Relaxed point defects in Cu2CdGeSeS3 (Cm)

Each is one defect in a periodic cell, named by the atoms that it adds and removes. Nearby atoms may have rearranged, and its site needn't be the most stable one. Unless it was free, the lattice is the bulk crystal's, which may come from another functional.

One interstitial Ni atom (Cd6Cu12Ge6NiS18Se6, charge +4), relaxed in r2SCAN:
49
Lattice="3.8793 -7.861 -5.3175 3.9934 -7.861 5.3078 -7.8726 -7.861 0.0097" pbc="T T T"
S 1.902 -9.661 -4.155
S -2.057 -13.547 -4.143
Cd 1.977 -11.809 -2.77
Cd -1.973 -15.638 -2.704
Ge -2.047 -11.789 -2.729
Ge 1.88 -7.899 -2.744
Ge 5.751 -11.95 -2.459
S 0.108 -15.737 -1.315
S -3.812 -11.797 -1.301
Se -0.194 -11.771 -1.261
S 0.108 -7.855 -1.313
Se 3.737 -7.915 -1.257
Se -4.141 -7.785 -1.274
Se -0.2 -3.886 -1.321
Se -0.188 -19.617 -1.18
Se 3.706 -15.724 -1.241
S 3.959 -11.871 -1.143
Cu -0.067 -13.852 -0.053
Cu -3.921 -9.856 -0.088
Cu 0.054 -1.777 -0.077
Cu -0.005 -21.717 0.017
Cu 3.932 -17.785 0.006
Cu -3.956 -13.713 -0.03
Cu 3.88 -9.943 0.049
Cu -0.074 -9.717 0.003
Cu 0.012 -5.975 -0.042
Cu -3.951 -5.747 0.01
Cu -0.011 -17.534 0.068
Cu 3.856 -13.734 0.127
Ni 1.124 -3.838 0.768
S -5.858 -9.814 1.046
S -2.009 -13.948 1.142
S 1.888 -10.063 1.13
S 1.951 -17.887 1.158
S -2.012 -17.507 1.172
S 5.875 -13.984 1.169
S 1.847 -13.627 1.17
S -2.03 -9.653 1.165
S -1.989 -6.094 1.166
S 1.999 -5.793 1.156
Cd -1.861 -19.681 2.506
Ge -2.005 -15.72 2.548
Ge 1.833 -11.852 2.538
Cd -1.956 -11.817 2.519
Cd 2.016 -15.771 2.553
Cd 1.945 -8.012 2.593
Ge -2.014 -7.871 2.572
S -3.804 -15.656 3.949
S 0.122 -11.773 3.997

One interstitial Ni atom (Cd6Cu12Ge6NiS18Se6), relaxed in r2SCAN:
49
Lattice="3.8793 -7.861 -5.3175 3.9934 -7.861 5.3078 -7.8726 -7.861 0.0097" pbc="T T T"
S -2.126 -13.51 -4.159
S 1.904 -9.604 -4.15
Cd -1.91 -15.686 -2.762
Cd 2.059 -11.735 -2.78
Ge -2.09 -11.757 -2.728
Ge 1.903 -7.838 -2.742
Ni 0.554 -14.138 -2.595
Se -0.163 -19.637 -1.277
Se 3.806 -15.749 -1.264
Se -0.194 -11.855 -1.296
S -3.831 -11.764 -1.294
S 4.107 -11.776 -1.302
S 0.144 -7.873 -1.323
Se 3.77 -7.828 -1.278
Se -0.183 -3.88 -1.27
S 0.083 -15.835 -1.197
Se -4.127 -7.813 -1.228
Cu 0.121 -5.98 -0.085
Cu -0.054 -21.721 -0.028
Cu 3.961 -17.822 0.001
Cu 0.032 -13.933 0.036
Cu 3.925 -13.661 -0.018
Cu -3.928 -13.635 0.023
Cu -3.936 -9.905 0.019
Cu 3.935 -9.906 -0.011
Cu 0.034 -9.746 -0.01
Cu 0.008 -1.832 0.023
Cu -0.023 -17.713 0.175
Cu -3.975 -5.766 0.157
S 1.963 -10.01 1.148
S -1.95 -9.653 1.12
S -1.914 -5.953 1.056
S 1.984 -17.838 1.192
S -2.022 -17.49 1.205
S -1.978 -13.944 1.176
S 5.871 -13.928 1.157
S 1.964 -13.548 1.167
S -5.914 -9.987 1.178
S 1.976 -5.687 1.174
Cd -1.888 -11.788 2.53
Cd 2.057 -7.859 2.52
Cd -1.914 -19.65 2.555
Ge -1.987 -15.706 2.596
Cd 2.019 -15.679 2.574
Ge 1.946 -11.773 2.575
Ge -1.926 -7.934 2.579
Ge 1.964 -3.901 2.57
S -3.753 -15.712 3.998
S 0.18 -11.796 3.984

One interstitial Ni atom (Cd6Cu12Ge6NiS18Se6, charge +1, atomic moments summing to 0.9 μB), loosely relaxed in r2SCAN:
49
Lattice="3.8793 -7.861 -5.3175 3.9934 -7.861 5.3078 -7.8726 -7.861 0.0097" pbc="T T T"
S -2.073 -13.607 -4.168
S 1.903 -9.607 -4.176
Cd 1.98 -11.789 -2.902
Cd -1.954 -15.728 -2.751
Ge -2.071 -11.82 -2.785
Cd -1.959 -8.015 -2.735
Ge 1.897 -7.856 -2.745
Se -0.193 -19.644 -1.281
S 0.145 -15.695 -1.319
Se 3.756 -15.724 -1.291
S -3.808 -11.782 -1.338
Se -0.175 -11.754 -1.289
S 4.109 -11.803 -1.314
Se 3.745 -7.864 -1.261
Se -4.125 -7.839 -1.284
S 0.13 -7.847 -1.334
Se -0.158 -3.908 -1.214
Ni 2.226 -11.831 -0.161
Cu -0.011 -21.731 -0.036
Cu 3.934 -17.77 0.023
Cu -0.026 -17.568 -0.032
Cu 0.021 -13.832 -0.022
Cu 3.939 -13.705 0.039
Cu -3.909 -13.639 -0.028
Cu -3.932 -9.923 -0.034
Cu 3.916 -9.915 0.029
Cu -0.037 -9.678 0.002
Cu 0.005 -6.015 0
Cu -3.964 -5.812 0.039
Cu 0.017 -1.819 0.013
S 1.924 -17.909 1.1
S -1.974 -13.926 1.148
S -5.901 -9.983 1.14
S -1.982 -6.1 1.136
S 1.969 -5.692 1.098
S -1.985 -17.488 1.157
S 5.905 -13.943 1.16
S 1.915 -13.554 1.241
S 1.895 -10.066 1.213
S -2.005 -9.633 1.166
Cd -1.903 -19.642 2.533
Ge -1.986 -15.702 2.544
Ge -5.881 -11.777 2.504
Cd -1.902 -11.788 2.54
Cd 2.046 -7.764 2.55
Ge -1.997 -7.858 2.561
Ge 1.924 -11.8 2.736
S -3.743 -15.723 3.965
S 0.141 -11.79 4.07

One interstitial Ni atom (Cd6Cu12Ge6NiS18Se6, charge +3, atomic moments summing to 0.9 μB), relaxed in r2SCAN:
49
Lattice="3.8793 -7.861 -5.3175 3.9934 -7.861 5.3078 -7.8726 -7.861 0.0097" pbc="T T T"
S 1.904 -9.655 -4.16
S -2.06 -13.56 -4.145
Cd 1.991 -11.808 -2.776
Cd -1.996 -15.652 -2.701
Ge -2.042 -11.799 -2.737
Ge 1.882 -7.899 -2.737
Ge 5.744 -11.957 -2.472
S 0.105 -15.732 -1.324
S -3.808 -11.799 -1.314
Se -0.181 -11.777 -1.273
S 0.105 -7.861 -1.322
Se -4.135 -7.787 -1.274
Se -0.199 -3.888 -1.326
Se -0.197 -19.614 -1.187
Se 3.698 -15.716 -1.236
Se 3.731 -7.907 -1.242
S 3.965 -11.862 -1.139
Cu -0.065 -13.856 -0.051
Cu -3.912 -9.859 -0.099
Cu 0.05 -1.772 -0.071
Cu -0.012 -21.714 0.021
Cu 3.938 -17.79 0.003
Cu -3.952 -13.694 -0.022
Cu -0.066 -9.717 -0.005
Cu 0.013 -5.974 -0.042
Cu -3.959 -5.754 0.016
Cu -0.008 -17.529 0.064
Cu 3.852 -13.727 0.137
Cu 3.883 -9.944 0.061
Ni 1.145 -3.846 0.752
S -5.846 -9.812 1.043
S -2.008 -13.946 1.149
S 1.884 -10.075 1.141
S 1.952 -17.892 1.156
S -2.012 -17.489 1.177
S 5.871 -13.982 1.174
S 1.841 -13.626 1.174
S -2.019 -9.644 1.162
S -1.988 -6.089 1.154
S 1.991 -5.82 1.173
Cd -1.866 -19.669 2.504
Cd 2.019 -15.774 2.546
Ge 1.836 -11.852 2.549
Cd -1.96 -11.807 2.519
Ge -2.011 -15.712 2.559
Cd 1.941 -8.026 2.599
Ge -2.021 -7.865 2.567
S -3.809 -15.651 3.951
S 0.119 -11.781 4
